Relaxed structures: amorphous SiO2/HfO2 with an oxide layer of 50% Ce and 50% Yb

Each slab has the added oxide between SiO2 below and HfO2 above. Learned potentials melted, quenched and relaxed it. DFT then relaxed only its middle, for up to 12 steps.

A slab (Ce4Hf24O110Si24Yb4), relaxed in r2SCAN:
166
Lattice="10.5 0 0 0 10.5 0 0 0 29" pbc="T T F"
O 5.078 5.465 5.135
O 4.267 8.167 5.081
O 4.216 2.88 5.21
O 3.462 0.288 5.324
O 9.48 2.924 5.521
O 1.594 2.156 5.604
O 6.843 3.628 5.574
O 1.657 8.867 5.72
Si 5.261 3.991 5.835
Si 5.203 6.975 5.76
Si 3.259 9.254 5.832
Si 3.172 1.799 5.881
O 6.788 7.422 5.863
O 10.28 0.239 5.957
O 8.656 5.58 6.044
Si 8.335 3.964 6.148
O 9.494 8.159 6.093
Si 0.085 1.847 6.153
Si 0.212 9.227 6.444
Si 8.275 7.118 6.525
O 4.516 6.729 7.2
O 4.916 3.97 7.447
O 3.715 9.208 7.402
O 3.427 1.845 7.492
O 8.313 3.641 7.729
O 0.013 2.103 7.754
O 8.092 7.309 8.145
O 0.502 9.185 8.062
Si 3.869 7.798 8.2
Si 4.4 2.756 8.42
Si 9.313 2.744 8.622
O 2.362 7.375 8.628
O 5.733 1.923 8.815
Si 0.949 7.986 9.061
O 10.363 6.763 9.18
O 8.331 1.629 9.258
Si 8.772 6.969 9.56
O 4.704 7.925 9.552
O 3.762 3.11 9.806
O 9.768 3.798 9.776
Si 6.874 1.743 9.973
O 7.812 5.992 10.444
O 8.814 8.259 10.543
O 0.932 8.833 10.471
O 1.603 3.867 10.648
O 6.847 0.362 10.879
O 6.837 2.918 11.13
Si 2.877 3.074 11.133
Si 0.09 4.115 11.159
Si 4.564 7.93 11.169
Si 10.009 8.985 11.314
O 9.517 0.025 11.401
O 6.115 7.769 11.65
O 3.75 6.602 11.73
O 3.751 9.216 11.67
Si 7.006 6.428 11.808
Si 7.984 0.173 12.036
O 2.704 1.683 11.954
O 0.039 5.513 11.955
O 10.245 2.91 12.189
O 3.689 3.932 12.237
O 5.924 5.281 12.242
Si 4.339 5.366 12.613
Ce 2.027 10.087 12.625
Si 6.988 2.784 12.774
O 0.072 8.532 12.751
O 8.042 1.523 12.967
O 8.038 6.502 13.072
O 7.855 9.492 13.108
O 5.64 2.508 13.535
O 7.833 3.929 13.595
Yb 0.534 6.604 13.763
O 0.65 0.546 13.951
Yb 3.701 2.247 14.044
O 3.706 0.117 14.194
O 3.99 5.445 14.163
Ce 10.309 2.748 14.256
Si 8.131 5.381 14.255
O 2.412 8.447 14.323
O 1.884 3.546 14.523
O 9.652 5.159 14.806
Ce 9.205 9.795 14.817
O 5.145 8.345 14.932
Si 3.766 9.179 14.962
O 10.088 7.87 15.173
O 7.315 5.924 15.551
O 9.242 1.849 15.785
Hf 2.968 4.789 15.771
O 1.572 6.186 15.759
O 3.798 2.804 16.181
O 7.671 8.985 16.232
Hf 6.256 7.48 16.308
Yb 1.354 8.268 16.418
O 3.357 9.352 16.526
O 4.521 5.81 16.703
O 10.293 9.908 16.798
Ce 9.364 5.678 17.368
O 0.008 3.953 17.626
Yb 8.986 2.329 17.87
O 10.403 7.55 17.923
O 7.853 4.154 18.01
O 2.558 4.322 17.977
O 7.735 7.34 18.035
O 5.2 7.881 18.024
Hf 3.701 2.376 18.112
Hf 8.956 9.131 18.077
O 8.004 0.44 18.201
O 2.473 0.625 18.188
O 2.56 7.606 18.302
O 5.039 0.848 18.457
Hf 3.875 5.897 18.571
Hf 3.861 9.508 18.553
O 4.97 3.726 18.828
O 0.021 2.173 19.441
Hf 1.13 4.025 19.484
O 0.045 9.426 19.535
O 0.044 5.71 19.567
Hf 6.638 0.46 19.658
Hf 1.203 0.575 19.711
Hf 6.686 4.257 19.669
Hf 1.071 7.482 19.676
Hf 6.529 7.594 19.699
O 5.345 5.966 19.86
O 2.558 2.441 20.038
O 5.348 9.348 19.962
O 7.475 2.351 20.058
O 7.87 9.234 20.056
O 2.489 5.817 20.151
O 7.794 5.896 20.202
O 2.575 9.395 20.153
O 1.365 0.601 21.766
O 6.615 0.598 21.766
O 1.365 4.099 21.768
O 6.613 4.101 21.768
O 1.365 7.6 21.765
O 6.615 7.596 21.765
O 3.893 0.601 21.967
O 9.145 0.597 21.966
O 3.893 4.103 21.966
O 9.143 4.095 21.967
O 3.894 7.601 21.964
O 9.144 7.598 21.963
Hf 8.032 2.346 22.252
Hf 2.783 2.351 22.25
Hf 8.033 5.847 22.25
Hf 2.782 5.852 22.251
Hf 2.783 9.35 22.251
Hf 8.033 9.349 22.25
Hf 0.121 0.596 23.354
Hf 5.368 0.599 23.353
Hf 0.119 4.095 23.353
Hf 5.368 4.1 23.354
Hf 0.118 7.596 23.352
Hf 5.37 7.599 23.352
O 1.416 2.348 23.724
O 6.663 2.348 23.723
O 1.417 5.85 23.724
O 6.667 5.851 23.725
O 1.416 9.348 23.724
O 6.665 9.351 23.722
O 9.475 2.345 23.778
O 4.223 2.352 23.779
O 9.476 5.847 23.776
O 4.225 5.853 23.778
O 4.224 9.349 23.777
O 9.475 9.346 23.777

A slab (Ce4Hf24O110Si24Yb4), relaxed in r2SCAN:
166
Lattice="10.5 0 0 0 10.5 0 0 0 29" pbc="T T F"
O 6.141 0.869 5.054
O 5.346 5.989 5.232
O 4.824 8.987 5.174
O 8.602 1.873 5.34
O 6.362 3.542 5.28
O 3.577 0.885 5.674
Si 7.016 2.098 5.68
Si 4.957 0.007 5.782
O 0.947 1.643 5.814
O 10.083 3.88 5.803
Si 5.143 7.518 5.842
O 1.465 5.712 5.908
O 9.335 6.486 5.864
Si 9.977 2.309 6.149
Si 5.979 4.816 6.21
O 6.708 7.78 6.322
Si 10.425 5.354 6.36
Si 2.174 0.802 6.494
O 1.809 9.721 6.466
Si 7.979 6.825 6.74
O 3.753 7.246 6.705
O 7.331 5.355 6.929
Si 2.366 6.455 7.059
O 6.782 2.084 7.293
O 5.356 10.391 7.379
O 5.014 4.557 7.49
O 1.222 7.476 7.604
O 9.706 1.882 7.696
Si 1.21 9.049 7.814
O 10.347 5.186 7.975
O 2.41 1.189 8.091
O 8.545 7.534 8.06
O 10.334 9.829 8.089
Si 6.513 0.741 8.15
O 2.702 5.34 8.186
O 7.905 10.429 8.169
Si 9.359 0.531 8.53
Si 4.13 4.897 8.807
O 2.063 9.485 9.21
O 4.039 3.355 9.414
O 6.385 7.389 9.362
Si 7.973 7.052 9.487
Si 2.37 0.563 9.571
O 6.035 1.34 9.561
Si 9.994 5.004 9.556
O 8.417 5.489 9.698
O 10.141 3.455 10.045
O 4.582 5.768 10.044
O 9.296 0.964 10.094
Si 4.774 2.15 10.193
O 3.71 0.924 10.409
O 1.259 1.322 10.478
O 0.344 5.864 10.633
Si 5.3 7.123 10.553
Si 10.338 2.028 10.75
O 8.51 7.839 10.803
O 4.223 8.223 10.909
O 5.4 2.874 11.516
O 6.275 6.764 11.845
Si 7.603 7.677 12.181
O 10.108 2.192 12.361
O 7.085 9.205 12.449
Yb 3.079 8.266 12.643
Ce 0.119 6.233 12.8
Si 6.075 2.635 12.94
O 2.861 6.096 13.094
O 5.949 1.021 13.181
O 7.707 2.927 13.212
O 8.496 6.978 13.307
O 1.02 8.046 13.384
Si 7.043 10.383 13.525
Si 9.08 2.049 13.594
O 8.532 0.517 13.712
O 5.492 3.652 14.047
O 4.617 7.822 13.975
O 2.813 9.976 14.062
O 2.086 2.277 14.447
O 0.249 5.167 14.515
Ce 4.322 5.751 14.47
Si 2.173 0.759 14.896
O 6.616 9.719 14.937
O 9.497 2.626 15.062
O 0.687 0.24 15.426
Yb 1.065 8.609 15.452
Yb 4.477 9.216 15.607
Yb 1.176 3.73 15.65
O 9.611 8.097 15.72
Ce 7.197 3.4 15.781
O 6.358 1.629 16.142
O 2.929 5.005 16.05
Hf 7.821 8.598 16.088
O 3.218 0.593 16.16
O 2.97 7.75 16.207
O 6.147 7.583 16.333
O 5.861 4.946 16.369
O 7.942 10.056 17.497
Ce 10.008 0.847 17.637
O 1.311 2.269 17.635
O 0.823 4.871 17.642
Hf 2.654 6.264 17.618
O 8.243 4.905 17.659
O 8.086 2.224 17.831
Hf 6.426 6.214 17.847
O 0.914 7.429 17.788
O 4.768 9.938 17.751
O 1.282 10.099 17.817
O 8.182 7.452 17.885
O 4.615 2.095 18.049
Hf 2.979 0.812 18.142
Hf 6.338 0.928 18.108
Hf 9.828 6.13 18.244
O 4.53 6.857 18.206
O 2.966 4.628 19.037
O 6.232 4.607 19.212
Hf 1.119 3.534 19.279
Hf 8.128 3.551 19.336
Hf 4.62 8.598 19.346
Hf 4.569 3.507 19.424
Hf 1.151 8.765 19.364
Hf 8.079 8.849 19.407
O 9.815 9.913 19.355
O 2.978 9.882 19.59
O 6.408 9.939 19.59
O 9.95 2.202 19.66
O 9.848 4.718 19.68
O 2.765 2.174 19.825
O 6.453 2.152 19.824
O 2.716 7.408 19.767
O 6.436 7.404 19.776
O 9.864 7.414 19.846
O 8.114 3.317 21.45
O 1.111 8.567 21.448
O 4.606 8.569 21.448
O 8.114 8.567 21.445
O 1.112 3.317 21.453
O 4.606 3.32 21.451
O 1.115 0.79 21.642
O 4.614 0.794 21.642
O 8.115 0.792 21.643
O 1.117 6.039 21.644
O 4.614 6.043 21.643
O 8.116 6.041 21.637
Hf 2.864 1.911 21.935
Hf 6.365 1.909 21.934
Hf 9.866 1.909 21.935
Hf 2.864 7.16 21.934
Hf 6.366 7.159 21.929
Hf 9.866 7.158 21.93
Hf 1.115 4.574 23.037
Hf 4.614 4.576 23.034
Hf 8.116 4.575 23.03
Hf 1.114 9.822 23.032
Hf 4.613 9.826 23.032
Hf 8.115 9.821 23.031
O 2.863 3.284 23.407
O 6.363 3.284 23.402
O 9.865 3.281 23.405
O 2.862 8.533 23.403
O 6.364 8.533 23.397
O 9.864 8.53 23.4
O 2.865 0.475 23.462
O 6.364 0.473 23.46
O 9.865 0.472 23.462
O 2.867 5.726 23.464
O 6.367 5.725 23.457
O 9.863 5.724 23.459

A slab (Ce4Hf24O110Si24Yb4), relaxed in r2SCAN:
166
Lattice="10.5 0 0 0 10.5 0 0 0 29" pbc="T T F"
O 1.266 4.502 5.086
O 0.423 7.21 5.194
O 9.204 5.132 5.263
O 2.024 1.841 5.411
O 6.231 4.824 5.451
O 7.524 7.031 5.52
O 1.295 9.807 5.479
O 9.134 9.117 5.634
O 6.347 9.361 5.601
Si 0.225 5.643 5.651
O 3.734 3.728 5.795
Si 2.143 3.384 5.915
Si 7.704 5.474 5.857
Si 0.193 8.676 5.919
O 3.873 10.435 6.003
Si 2.305 0.413 6.145
Si 7.675 8.526 6.081
Si 4.957 4.532 6.479
Si 5.14 9.681 6.676
O 4.251 5.845 7.118
O 0.579 5.734 7.244
O 7.866 5.01 7.406
O 4.654 8.32 7.415
O 1.551 3.405 7.457
O 0.396 8.59 7.511
O 2.048 0.667 7.728
O 5.615 3.677 7.696
O 7.579 8.41 7.707
O 5.914 10.472 7.878
O 7.849 2.363 8.145
Si 7.139 3.821 8.225
Si 4.088 7.032 8.205
Si 1.022 4.642 8.369
O 2.556 7.418 8.555
Si 7.001 9.549 8.701
Si 1.189 8.236 8.859
O 8.274 10.475 9.076
Si 2.289 0.504 9.303
O 2.394 4.576 9.429
O 5.033 6.544 9.412
Si 7.888 1.48 9.532
O 10.365 4.428 9.476
O 6.867 4.453 9.737
O 1.54 9.629 9.681
O 3.832 0.401 9.782
O 0.286 7.352 9.809
O 6.355 1.444 10.04
O 1.74 1.939 9.977
O 6.366 9.009 10.089
Si 2.722 3.262 10.317
O 4.248 2.836 10.438
Si 5.988 5.661 10.391
Si 4.888 1.321 10.645
O 8.834 2.043 10.65
O 7.211 6.696 10.859
Yb 9.452 6.755 11.13
Yb 10.36 3.177 11.289
Si 6.958 8.277 11.414
O 5.165 5.477 11.736
O 8.475 8.546 11.803
O 2.134 3.421 11.867
O 5.016 0.806 12.143
O 10.277 5.147 12.454
O 5.888 8.418 12.652
O 0.334 7.521 12.899
O 10.236 2.244 13.146
O 2.353 5.622 13.073
O 10.21 10.115 13.184
Si 2.652 3.99 13.309
Yb 4.758 6.698 13.322
Si 0.772 6.005 13.398
O 4.242 3.846 13.508
Yb 6.063 0.211 13.818
Si 9.696 0.995 13.899
Si 10.353 8.717 13.958
O 8.081 0.887 14.246
O 1.837 3.396 14.575
O 4.77 1.594 14.834
O 9.041 8.228 14.784
Si 4.908 3.201 14.889
O 1.172 8.875 14.938
O 6.468 3.681 14.99
O 0.747 6.012 15.027
O 6.109 6.599 15.003
O 3.526 7.047 15.132
O 10.223 0.789 15.493
O 9.474 3.638 15.717
O 6.742 9.638 15.668
Ce 2.234 0.508 16.034
O 4.088 4.058 16.017
Hf 7.478 7.774 15.993
Hf 1.843 7.411 16.221
Hf 8.38 0.299 16.354
Ce 0.774 4.028 16.464
Hf 4.789 5.921 16.458
Hf 7.654 3.84 16.558
O 8.272 5.988 16.849
O 7.244 1.855 17.005
O 3.891 0.601 17.088
O 8.545 8.954 17.393
O 2.067 9.159 17.353
O 3.132 6.335 17.478
O 1.582 1.884 17.568
O 6.045 4.609 17.605
O 0.673 6.423 17.622
O 5.868 7.275 17.605
O 9.269 0.771 18.174
O 9.105 3.861 18.352
Ce 5.459 1.087 18.614
O 1.798 4.175 18.655
Ce 9.007 6.144 18.861
O 5.479 9.599 18.869
Hf 2.138 6.055 19.209
O 4.159 2.857 19.268
Hf 2.122 2.381 19.428
Hf 2.194 9.443 19.386
Hf 8.899 9.565 19.351
Hf 8.868 2.208 19.523
Hf 5.587 4.284 19.531
Hf 5.641 7.759 19.507
O 6.922 2.848 19.636
O 3.335 7.942 19.623
O 0.278 8.972 19.567
O 7.624 8.095 19.693
O 3.265 0.593 19.859
O 7.594 0.527 20.015
O 4.039 5.632 19.976
O 7.003 5.759 19.971
O 0.312 1.627 20.09
O 0.283 5.948 20.062
O 2.036 4.412 21.617
O 5.54 4.404 21.62
O 9.036 4.407 21.617
O 2.031 9.658 21.616
O 5.537 9.655 21.622
O 9.028 9.658 21.62
O 2.036 1.682 21.818
O 5.537 1.679 21.825
O 9.034 1.683 21.82
O 2.034 6.935 21.802
O 5.533 6.928 21.81
O 9.031 6.932 21.806
Hf 0.283 0.568 22.106
Hf 3.784 0.568 22.112
Hf 7.285 0.565 22.113
Hf 0.283 5.817 22.095
Hf 3.782 5.815 22.1
Hf 7.283 5.813 22.1
Hf 2.037 3.154 23.202
Hf 5.538 3.15 23.207
Hf 9.038 3.153 23.204
Hf 2.033 8.398 23.196
Hf 5.534 8.396 23.2
Hf 9.032 8.397 23.199
O 0.287 2.002 23.633
O 3.786 2.002 23.639
O 7.288 2 23.641
O 0.285 4.443 23.568
O 3.784 4.441 23.572
O 7.288 4.441 23.575
O 0.284 7.247 23.622
O 3.781 7.246 23.626
O 7.283 7.244 23.627
O 0.279 9.687 23.571
O 3.779 9.686 23.574
O 7.282 9.685 23.58

A slab (Ce4Hf24O110Si24Yb4), relaxed in r2SCAN:
166
Lattice="10.5 0 0 0 10.5 0 0 0 29" pbc="T T F"
O 4.432 2.27 5.013
O 1.666 3.479 5.13
O 6.175 0.134 5.298
O 7.003 2.709 5.431
O 9.395 3.806 5.357
Si 5.783 1.675 5.74
Si 3.135 2.977 5.746
O 8.606 9.774 5.682
O 7.207 5.324 5.973
O 6.801 7.912 5.955
O 0.163 8.031 6.005
Si 0.353 3.848 6.081
Si 7.929 3.869 6.084
Si 7.053 9.508 6.125
O 0.58 0.2 6.238
O 3.737 4.37 6.311
Si 10.016 9.482 6.421
O 2.503 6.864 6.458
O 0.433 5.36 6.698
O 2.725 1.775 6.751
Si 6.63 6.561 6.86
Si 0.928 6.899 6.911
Si 3.577 5.791 7.057
O 5.041 6.431 7.149
Si 1.262 1.297 7.241
O 0.365 2.667 7.228
O 5.627 1.62 7.375
O 8.175 3.65 7.67
O 6.676 9.743 7.697
O 9.646 9.429 7.99
O 7.392 6.573 8.305
Si 6.426 0.661 8.432
O 2.892 5.455 8.488
O 0.65 7.372 8.466
O 1.536 0.612 8.67
O 7.923 1.244 8.695
Si 8.114 2.819 9.04
Si 10.218 8.481 9.16
O 5.507 0.314 9.704
O 9.511 3.13 9.717
O 1.581 3.749 9.902
Si 7.539 7.196 9.903
Si 2.652 5 10.033
O 9.092 7.751 10.012
O 6.86 2.974 10.073
Si 1.4 0.258 10.213
O 0.634 9.273 10.315
O 6.71 8.58 10.376
Si 0.332 3.008 10.595
O 2.851 0.167 10.885
O 0.559 1.421 10.91
O 3.917 4.574 10.918
O 2.059 6.219 10.976
Si 6.11 9.973 10.963
O 7.358 6.113 11.05
O 7.089 0.639 11.646
Si 6.688 2.301 11.565
O 5.09 2.201 11.957
O 10.497 3.656 11.987
O 4.917 9.629 12.051
Yb 1.089 7.562 12.151
Si 3.384 10.157 12.327
O 7.439 3.245 12.585
Yb 3.671 5.255 12.844
O 10.189 6.116 12.794
Yb 7.757 5.289 12.944
O 2.294 9.196 12.957
Si 0.085 4.598 13.267
O 3.489 0.844 13.5
Si 4.554 2.102 13.465
O 2.318 6.76 13.731
O 5.706 5.331 13.842
O 1.536 4.299 13.925
O 3.812 3.443 13.954
O 9.362 4.173 14.21
O 8.209 9.054 14.173
O 5.728 1.896 14.561
O 8.276 6.408 14.987
Ce 6.848 10.49 15.131
Si 2.208 6.657 15.343
Si 8.483 7.963 15.35
Ce 5.476 4.182 15.624
O 3.425 5.583 15.717
O 4.738 9.78 15.664
Hf 2.114 3.883 15.844
O 2.187 8.156 15.945
Ce 2.888 10.209 15.889
O 0.94 5.834 16.043
O 9.893 8.287 16.128
Yb 9.351 4.835 16.179
O 3.638 2.664 16.387
O 0.457 3.024 16.415
O 7.451 3.743 16.386
O 7.294 8.376 16.428
O 7.527 1.044 16.616
O 5.401 4.026 17.933
O 8.993 6.386 18.007
Ce 0.36 7.822 18.001
O 2.936 9.517 17.959
Hf 7.521 2.576 18.05
O 2.183 4.074 18.075
O 2.148 1.44 18.225
O 9.265 3.881 18.182
O 5.568 6.608 18.235
Hf 7.343 7.705 18.33
O 9.308 1.439 18.356
O 5.62 1.563 18.364
O 2.347 6.855 18.42
Hf 0.463 2.701 18.477
Hf 3.881 2.726 18.464
Hf 4.072 7.962 18.805
O 5.906 9.082 18.753
O 8.728 8.962 18.928
O 0.617 9.454 19.456
Hf 2.261 0.059 19.736
O 7.338 3.982 19.73
Hf 5.658 5.16 19.706
Hf 9.349 0.103 19.801
Hf 5.582 0.203 19.821
Hf 9.138 5.193 19.751
Hf 2.154 5.314 19.756
O 0.468 4.089 19.978
O 3.889 4.112 19.979
O 0.33 6.574 20.119
O 7.455 0.984 20.208
O 3.886 1.411 20.207
O 7.426 6.557 20.179
O 3.881 9.355 20.236
O 0.526 1.353 20.262
O 3.99 6.6 20.3
O 2.187 0.157 21.885
O 5.689 0.161 21.885
O 9.195 0.156 21.886
O 2.186 5.406 21.886
O 5.685 5.409 21.884
O 9.195 5.408 21.886
O 2.187 2.685 22.082
O 5.684 2.688 22.078
O 9.184 2.685 22.083
O 2.183 7.935 22.085
O 5.683 7.936 22.082
O 9.181 7.934 22.084
Hf 0.435 1.572 22.369
Hf 3.935 1.573 22.369
Hf 7.433 1.575 22.37
Hf 0.433 6.822 22.372
Hf 3.933 6.824 22.371
Hf 7.432 6.823 22.372
Hf 2.187 4.158 23.471
Hf 5.684 4.159 23.469
Hf 9.188 4.159 23.47
Hf 2.184 9.409 23.471
Hf 5.684 9.41 23.47
Hf 9.184 9.408 23.471
O 0.436 0.202 23.843
O 3.934 0.204 23.842
O 7.436 0.203 23.84
O 0.437 5.453 23.846
O 3.934 5.455 23.843
O 7.435 5.453 23.841
O 0.436 3.012 23.893
O 3.936 3.013 23.895
O 7.432 3.014 23.895
O 0.432 8.262 23.895
O 3.935 8.264 23.896
O 7.43 8.262 23.898

A slab (Ce4Hf24O110Si24Yb4), relaxed in r2SCAN:
166
Lattice="10.5 0 0 0 10.5 0 0 0 29" pbc="T T F"
O 7.487 4.775 5.04
O 4.785 4.361 5.149
O 6.222 2.207 5.312
O 2.153 3.563 5.509
O 9.976 4.324 5.473
O 9.567 6.902 5.505
Si 6.265 3.812 5.598
O 1.538 8.068 5.725
O 0.274 1.742 5.799
Si 8.825 5.439 5.803
O 9.984 9.557 5.894
O 6.051 10.086 5.872
O 8.296 1.01 5.965
Si 0.625 3.317 6.043
Si 3.409 4.463 6.032
O 2.889 5.972 6.054
O 4.306 8.141 6.129
Si 10.488 8.053 6.243
Si 6.728 1.001 6.296
Si 9.77 0.587 6.386
Si 2.859 7.511 6.493
Si 5.507 8.925 6.875
O 6.395 3.799 7.219
O 8.242 5.737 7.289
O 6.797 7.999 7.313
O 0.604 3.731 7.597
O 3.838 4.085 7.566
O 6.477 1.127 7.924
O 0.049 7.833 7.895
O 9.853 0.628 7.993
Si 7.15 6.618 8.106
O 2.609 7.785 8.077
Si 5.287 4.387 8.228
O 4.895 9.647 8.193
O 5.663 5.964 8.294
Si 1.284 8.065 8.941
Si 5.811 0.169 9.033
Si 1.006 3.368 9.179
Si 0.253 0.44 9.316
O 1.168 1.764 9.396
O 1.193 9.63 9.351
O 7.699 7.14 9.533
O 7.161 9.994 9.607
O 5.129 3.67 9.661
O 2.389 3.982 9.758
O 4.859 0.767 10.17
O 10.329 3.882 10.216
O 1.373 7.08 10.238
O 9.697 0.338 10.533
Si 3.787 3.902 10.606
Si 8.155 10.432 10.815
Si 7.307 7.722 11.016
O 4.045 5.238 11.387
O 5.749 7.776 11.377
O 7.507 1.254 11.467
Si 4.092 0.987 11.575
O 3.766 2.594 11.611
O 8.144 9.029 11.6
O 2.728 0.095 11.689
Si 10.172 4.227 11.798
O 8.038 6.623 11.924
Si 1.274 6.888 11.862
O 0.09 5.787 12.095
O 8.574 4.155 12.29
O 1.099 8.448 12.348
Yb 4.652 6.664 12.719
O 0.492 3.311 12.84
Si 2.23 9.534 12.823
O 5.042 0.701 12.856
Si 7.781 5.474 12.946
O 2.373 6.316 12.942
Ce 6.761 2.482 12.951
O 6.252 5.024 13.158
O 3.529 8.744 13.418
O 8.518 1.726 14.04
O 1.479 10.35 14.027
Yb 0.192 1.587 14.254
O 8.488 5.968 14.314
Ce 1.565 4.829 14.682
O 5.842 2.291 14.813
O 6.039 8.206 14.902
Ce 4.855 9.946 14.936
O 1.23 3.036 15.347
O 9.563 8.494 15.421
O 7.974 3.807 15.687
O 3.6 4.389 15.724
Si 8.468 5.311 15.792
Ce 1.184 8.642 15.788
O 7.035 10.455 15.89
Hf 8.022 1.795 16.05
Hf 7.736 8.532 16.034
O 1.944 6.564 16.094
O 3.788 1.048 16.247
O 9.971 1.015 16.229
O 10.012 5.391 16.289
O 3.202 9.127 16.261
Hf 4.724 2.765 16.368
O 7.518 6.369 16.702
O 6.413 2.251 17.257
Yb 3.247 5.558 17.503
O 1.198 9.641 17.701
O 8.079 9.171 17.889
O 5.099 9.455 17.935
O 4.995 4.224 17.966
Hf 3.173 10.419 18.027
O 8.525 1.48 18.151
O 1.491 4.544 18.194
O 8.374 4.473 18.332
Hf 10.165 5.405 18.325
Yb 6.575 0.431 18.426
Hf 10.387 0.574 18.367
O 1.761 1.486 18.538
Hf 6.534 5.616 18.456
O 4.704 6.718 18.53
O 4.391 1.475 18.733
O 9.906 7.181 18.909
O 6.951 7.112 19.611
Hf 5.095 8.376 19.631
Hf 8.407 2.913 19.693
Hf 5.063 3.019 19.72
Hf 1.441 3.137 19.689
Hf 8.575 8.415 19.673
O 10.221 2.008 19.83
O 3.424 9.521 19.902
O 6.738 1.882 20.031
O 9.935 9.859 19.971
O 3.265 3.985 20.129
O 6.622 4.417 20.105
O 10.269 4.43 20.126
O 6.712 9.585 20.159
O 1.479 3.166 21.77
O 4.982 3.163 21.768
O 8.477 3.165 21.767
O 1.484 8.416 21.774
O 4.977 8.414 21.767
O 8.479 8.414 21.77
O 1.479 0.444 21.966
O 4.977 0.442 21.967
O 8.479 0.441 21.964
O 1.48 5.694 21.964
O 4.98 5.691 21.962
O 8.48 5.693 21.965
Hf 3.229 4.579 22.25
Hf 6.729 4.579 22.251
Hf 10.229 4.581 22.252
Hf 3.228 9.829 22.256
Hf 6.727 9.829 22.252
Hf 10.229 9.831 22.255
Hf 1.479 1.917 23.354
Hf 4.979 1.917 23.355
Hf 8.478 1.917 23.352
Hf 1.481 7.165 23.356
Hf 4.98 7.166 23.352
Hf 8.48 7.166 23.355
O 3.23 3.212 23.726
O 6.729 3.213 23.728
O 10.226 3.213 23.726
O 3.232 8.461 23.732
O 6.726 8.463 23.727
O 10.228 8.462 23.73
O 3.227 0.77 23.781
O 6.729 0.771 23.777
O 10.228 0.772 23.779
O 3.231 6.018 23.777
O 6.73 6.02 23.776
O 10.23 6.02 23.779
